Relaxed structures: I41/a SrMoO4(001) on Fm-3m NaCl(100)

1 cell of SrMoO4(001) on 2 of NaCl(100), with [010] along [001]; the film is strained by +3.0% and +3.0% in the plane and −2.6% along its normal. The learned potential PET-MAD placed the film on the substrate, for up to three pairs of terminations. DFT then relaxed up to 6 Å on each side of the interface, with the rest of the substrate held and the rest of the film rigid, and the same atoms of each slab alone.

The strained slab of I41/a SrMoO4(001) alone (7 Mo, 28 O and 7 Sr atoms), relaxed in r2SCAN+rVV10:
42
Lattice="3.9255 3.9255 0 -3.9255 3.9255 0 0 0 33.6" pbc="T T F"
O -0.537 3.746 7.189
O -3.406 4.197 7.192
Mo -1.97 3.97 8.168
Sr 1.954 3.969 8.168
O -2.271 2.428 9.068
O -1.661 5.511 9.068
O -0.338 0.534 10.045
O 0.334 3.481 10.047
Mo -0.004 2.007 10.993
Sr -0.005 5.934 10.994
O 1.436 1.655 11.97
O -1.445 2.361 11.969
O 3.41 3.628 12.933
O 0.505 4.312 12.934
Sr -1.968 3.968 13.903
Mo 1.957 3.967 13.906
O 1.617 2.511 14.877
O 2.3 5.421 14.876
O -0.344 4.474 15.827
O 0.338 7.385 15.829
Sr -0.006 2.005 16.801
Mo -0.005 5.93 16.798
O 1.447 5.589 17.772
O -1.458 6.273 17.77
O -0.515 3.628 18.725
O -3.421 4.312 18.725
Mo -1.968 3.967 19.698
Sr 1.957 3.967 19.695
O -2.308 2.511 20.669
O -1.625 5.421 20.668
O -0.354 0.562 21.627
O 0.346 3.447 21.628
Mo -0.006 2.005 22.602
Sr -0.007 5.932 22.606
O 1.466 1.668 23.551
O -1.478 2.341 23.552
O 3.498 3.663 24.535
O 0.417 4.277 24.533
Sr -1.97 3.969 25.43
Mo 1.957 3.967 25.433
O 1.731 2.531 26.409
O 2.184 5.401 26.411
